Relaxed structures: I4122 CdAs2(100) on I4/mmm Sr4P2O(101)

2 cells of CdAs2(100) on 2 of Sr4P2O(101), with [001] along [010]; the film is strained by +4.1% and +2.0% in the plane and −4.3% along its normal. The learned potential PET-MAD placed the film on the substrate, for up to three pairs of terminations. DFT then relaxed up to 6 Å on each side of the interface, with the rest of the substrate held and the rest of the film rigid, and the same atoms of each slab alone.

The interface (48 As, 24 Cd, 10 O, 20 P and 40 Sr atoms), relaxed in r2SCAN+rVV10:
142
Lattice="4.796 0 0 0 16.653 0 0 0 60.48" pbc="T T F"
Sr 2.393 6.709 7.431
Sr 4.791 15.035 7.431
O 4.791 7.309 7.582
O 2.393 15.636 7.582
Sr 2.392 1.104 8.713
Sr 4.79 9.43 8.713
P 2.398 4.094 9.331
P 0 12.42 9.331
Sr 0 5.967 9.628
Sr 2.398 14.293 9.628
P 2.393 8.296 10.349
P 4.791 16.622 10.349
Sr 4.794 2.881 11.334
Sr 2.396 11.208 11.334
O 0 5.609 12.053
Sr 2.397 5.599 12.052
O 2.397 13.935 12.053
Sr 4.795 13.925 12.052
Sr 0 8.198 12.842
Sr 2.398 16.524 12.842
P 2.398 2.771 13.714
P 0 11.097 13.714
Sr 0 4.834 14.334
Sr 2.398 13.161 14.334
P 2.398 6.898 14.955
P 0 15.224 14.955
Sr 0 1.471 15.827
Sr 2.398 9.797 15.827
O 0 4.144 16.631
Sr 2.398 4.144 16.631
Sr 0 12.47 16.631
O 2.398 12.47 16.631
Sr 0 6.816 17.435
Sr 2.398 15.143 17.435
P 2.398 1.39 18.307
P 0 9.716 18.307
Sr 0 3.453 18.927
Sr 2.398 11.78 18.927
P 2.398 5.516 19.548
P 0 13.843 19.548
Sr 0 0.09 20.42
Sr 2.398 8.416 20.42
O 0 2.762 21.224
Sr 2.398 2.762 21.224
Sr 0 11.089 21.224
O 2.398 11.089 21.224
Sr 0 5.435 22.027
Sr 2.398 13.762 22.027
P 2.398 0.008 22.899
P 0 8.335 22.899
Sr 0 2.072 23.52
Sr 2.398 10.398 23.52
P 2.411 4.136 24.084
P 4.779 12.48 24.103
Sr 2.347 7.08 24.961
Sr 0.028 15.33 25.093
Sr 2.477 1.369 25.824
O 2.317 9.736 25.838
Sr 4.718 9.698 25.764
O 0.083 1.579 25.989
Sr 4.779 4.181 26.317
Sr 2.296 12.325 26.569
P 4.707 7.021 27.175
P 2.43 15.339 27.377
Sr 2.242 8.833 28.096
Sr 0.265 1.01 28.346
P 4.641 11.253 28.438
P 2.633 3.359 28.685
Sr 4.557 14.112 29.355
Sr 0.237 5.432 29.743
Cd 4.107 10.032 30.526
Cd 3.062 2.009 30.764
As 1.617 16.356 30.838
As 2.094 8.04 31.011
As 2.874 14.816 32.21
As 0.405 1.223 32.353
As 3.231 6.418 32.356
As 0.833 9.42 32.569
As 4.058 16.267 33.824
As 4.378 7.874 33.991
Cd 1.319 5.8 34.186
Cd 1.183 14.226 34.212
Cd 2.398 1.693 34.312
Cd 2.623 9.943 34.478
As 4.229 3.804 34.649
As 4.244 12.145 34.644
As 0.643 2.364 36.2
As 3.043 5.278 36.195
As 0.643 10.69 36.2
As 3.043 13.605 36.195
As 1.841 3.824 37.74
As 1.841 12.151 37.74
Cd 3.609 1.745 38.114
Cd 0.07 5.898 38.111
Cd 3.609 10.072 38.114
Cd 0.07 14.225 38.111
As 1.84 7.982 38.477
As 1.84 16.309 38.477
As 0.645 1.115 40.02
As 3.041 6.527 40.026
As 0.645 9.441 40.02
As 3.041 14.854 40.026
As 4.239 7.987 41.565
As 4.239 16.314 41.565
Cd 2.468 1.735 41.936
Cd 1.211 5.908 41.939
Cd 2.468 10.062 41.936
Cd 1.211 14.235 41.939
As 4.238 3.819 42.302
As 4.238 12.146 42.302
As 3.043 5.278 43.845
As 3.043 13.605 43.845
As 0.643 2.364 43.851
As 0.643 10.69 43.851
As 1.841 3.824 45.391
As 1.841 12.151 45.391
Cd 3.609 1.745 45.764
Cd 0.07 5.898 45.761
Cd 3.609 10.072 45.764
Cd 0.07 14.225 45.761
As 1.84 7.982 46.127
As 1.84 16.309 46.127
As 0.645 1.115 47.67
As 3.041 6.527 47.676
As 0.645 9.441 47.67
As 3.041 14.854 47.676
As 4.234 7.99 49.202
As 4.234 16.317 49.202
Cd 1.128 5.834 49.441
Cd 1.128 14.161 49.441
Cd 2.446 1.712 49.677
Cd 2.446 10.039 49.677
As 4.322 3.73 50.037
As 4.322 12.056 50.037
As 2.981 5.26 51.437
As 2.981 13.586 51.437
As 0.7 2.243 51.622
As 0.7 10.57 51.622
As 2.075 3.652 53.07
Cd 0.161 5.343 53.067
As 2.075 11.978 53.07
Cd 0.161 13.669 53.067

The strained slab of I4122 CdAs2(100) alone (48 As and 24 Cd atoms), relaxed in r2SCAN+rVV10:
72
Lattice="4.796 0 0 0 16.653 0 0 0 35.84" pbc="T T F"
Cd 3.555 1.034 6.789
As 1.595 7.734 6.811
Cd 3.556 9.358 6.788
As 1.595 16.062 6.812
As 3.04 6.358 8.244
As 3.039 14.686 8.244
As 0.726 1.067 8.43
As 0.727 9.392 8.43
As 4.176 7.866 9.859
As 4.176 16.193 9.86
Cd 1.256 5.815 10.148
Cd 1.256 14.142 10.148
Cd 2.57 1.603 10.467
Cd 2.57 9.929 10.466
As 4.254 3.786 10.636
As 4.254 12.113 10.636
As 0.656 2.332 12.189
As 3.056 5.247 12.184
As 0.656 10.659 12.189
As 3.056 13.573 12.184
As 1.854 3.793 13.729
As 1.854 12.119 13.729
Cd 3.622 1.714 14.103
Cd 0.083 5.867 14.1
Cd 3.622 10.04 14.103
Cd 0.083 14.193 14.1
As 1.853 7.951 14.465
As 1.853 16.277 14.465
As 0.658 1.083 16.009
As 3.054 6.496 16.014
As 0.658 9.41 16.009
As 3.054 14.822 16.014
As 4.252 7.956 17.554
As 4.252 16.282 17.554
Cd 2.481 1.704 17.925
Cd 1.224 5.877 17.928
Cd 2.481 10.03 17.925
Cd 1.224 14.203 17.928
As 4.251 3.788 18.291
As 4.251 12.114 18.291
As 0.656 2.332 19.84
As 3.056 5.247 19.834
As 0.656 10.659 19.84
As 3.056 13.573 19.834
As 1.854 3.793 21.379
As 1.854 12.119 21.379
Cd 0.083 5.867 21.75
Cd 0.083 14.193 21.75
Cd 3.622 1.714 21.753
Cd 3.622 10.04 21.753
As 1.853 7.951 22.116
As 1.853 16.277 22.116
As 0.658 1.083 23.659
As 3.054 6.496 23.665
As 0.658 9.41 23.659
As 3.054 14.822 23.665
As 4.247 7.959 25.191
As 4.247 16.285 25.191
Cd 1.141 5.803 25.43
Cd 1.141 14.129 25.43
Cd 2.459 1.681 25.666
Cd 2.459 10.008 25.666
As 4.335 3.698 26.026
As 4.335 12.025 26.026
As 2.994 5.228 27.426
As 2.994 13.555 27.426
As 0.713 2.212 27.611
As 0.713 10.538 27.611
As 2.088 3.62 29.059
Cd 0.173 5.311 29.056
As 2.088 11.947 29.059
Cd 0.173 13.638 29.056

The interface (48 As, 24 Cd, 10 O, 20 P and 40 Sr atoms), relaxed in r2SCAN+rVV10:
142
Lattice="4.796 0 0 0 16.653 0 0 0 60.48" pbc="T T F"
Sr 2.384 1.209 7.83
Sr 4.782 9.535 7.83
P 2.399 3.919 8.516
Sr 0.002 5.806 8.459
P 0.001 12.245 8.516
Sr 2.4 14.133 8.459
P 2.385 8.236 9.275
P 4.783 16.562 9.275
Sr 4.792 2.813 10.424
Sr 2.394 11.139 10.424
O 4.795 5.59 10.948
O 2.397 13.917 10.948
Sr 2.397 5.558 11.01
Sr 4.795 13.885 11.01
Sr 4.794 8.115 11.77
Sr 2.396 16.441 11.77
P 2.398 2.771 12.692
P 0 11.097 12.692
Sr 0 4.834 13.313
Sr 2.398 13.161 13.313
P 2.398 6.898 13.933
P 0 15.224 13.933
Sr 0 1.471 14.805
Sr 2.398 9.797 14.805
O 0 4.144 15.609
Sr 2.398 4.144 15.609
Sr 0 12.47 15.609
O 2.398 12.47 15.609
Sr 0 6.816 16.413
Sr 2.398 15.143 16.413
P 2.398 1.39 17.285
P 0 9.716 17.285
Sr 0 3.453 17.906
Sr 2.398 11.78 17.906
P 2.398 5.516 18.526
P 0 13.843 18.526
Sr 0 0.09 19.398
Sr 2.398 8.416 19.398
O 0 2.762 20.202
Sr 2.398 2.762 20.202
Sr 0 11.089 20.202
O 2.398 11.089 20.202
Sr 0 5.435 21.006
Sr 2.398 13.762 21.006
P 2.398 0.008 21.878
P 0 8.335 21.878
Sr 0 2.072 22.498
Sr 2.398 10.398 22.498
P 2.398 4.135 23.119
P 0 12.462 23.119
Sr 2.398 7.035 23.991
Sr 0 15.361 23.991
Sr 2.451 1.263 24.797
O 0.06 1.404 24.825
Sr 4.746 9.612 24.798
O 2.343 9.753 24.837
Sr 0.018 4.023 25.401
Sr 2.395 12.349 25.435
P 4.762 6.944 26.303
P 2.46 15.285 26.393
Sr 0.126 0.934 27.325
Sr 2.263 9.217 27.332
P 2.572 2.871 27.404
P 4.653 11.192 27.422
Sr 2.339 5.935 27.951
Sr 0.095 14.231 28.047
O 2.348 7.921 29.314
O 0.097 16.265 29.281
Cd 3.535 11.453 29.616
Cd 3.178 3.228 29.78
Sr 2.512 16.448 29.916
Sr 4.694 7.974 30.166
As 1.47 12.756 30.52
As 1.161 4.831 30.59
As 0.085 3.048 31.848
As 0.265 11.124 31.916
As 2.54 6.104 32.117
As 2.635 14.164 32.056
As 3.643 4.417 33.511
As 3.869 12.615 33.49
Cd 1.969 2.352 33.913
Cd 2.038 10.638 33.912
Cd 0.771 14.739 33.886
Cd 0.695 6.415 34.003
As 3.789 0.227 34.25
As 3.787 8.562 34.263
As 0.184 1.698 35.815
As 2.584 7.11 35.809
As 0.184 10.025 35.815
As 2.584 15.437 35.809
As 1.382 0.238 37.355
As 1.382 8.564 37.355
Cd 3.15 2.317 37.729
Cd 4.407 6.49 37.725
Cd 3.15 10.643 37.729
Cd 4.407 14.817 37.725
As 1.381 4.406 38.091
As 1.381 12.733 38.091
As 0.186 2.947 39.635
As 2.582 5.861 39.64
As 0.186 11.274 39.635
As 2.582 14.188 39.64
As 3.78 4.401 41.18
As 3.78 12.728 41.18
Cd 2.009 2.327 41.55
Cd 0.752 6.48 41.554
Cd 2.009 10.653 41.55
Cd 0.752 14.807 41.554
As 3.779 0.243 41.916
As 3.779 8.569 41.916
As 0.184 1.698 43.465
As 2.584 7.11 43.46
As 0.184 10.025 43.465
As 2.584 15.437 43.46
As 1.382 0.238 45.005
As 1.382 8.564 45.005
Cd 3.15 2.317 45.379
Cd 4.407 6.49 45.375
Cd 3.15 10.643 45.379
Cd 4.407 14.817 45.375
As 1.381 4.406 45.741
As 1.381 12.733 45.741
As 0.186 2.947 47.285
As 2.582 5.861 47.29
As 0.186 11.274 47.285
As 2.582 14.188 47.29
As 3.775 4.398 48.817
As 3.775 12.725 48.817
Cd 0.669 6.554 49.056
Cd 0.669 14.881 49.056
Cd 1.987 2.349 49.291
Cd 1.987 10.676 49.291
As 3.863 0.332 49.651
As 3.863 8.659 49.651
As 2.522 7.129 51.051
As 2.522 15.455 51.051
As 0.241 1.819 51.237
As 0.241 10.145 51.237
As 1.616 0.41 52.684
Cd 4.497 7.046 52.682
As 1.616 8.737 52.684
Cd 4.497 15.372 52.682
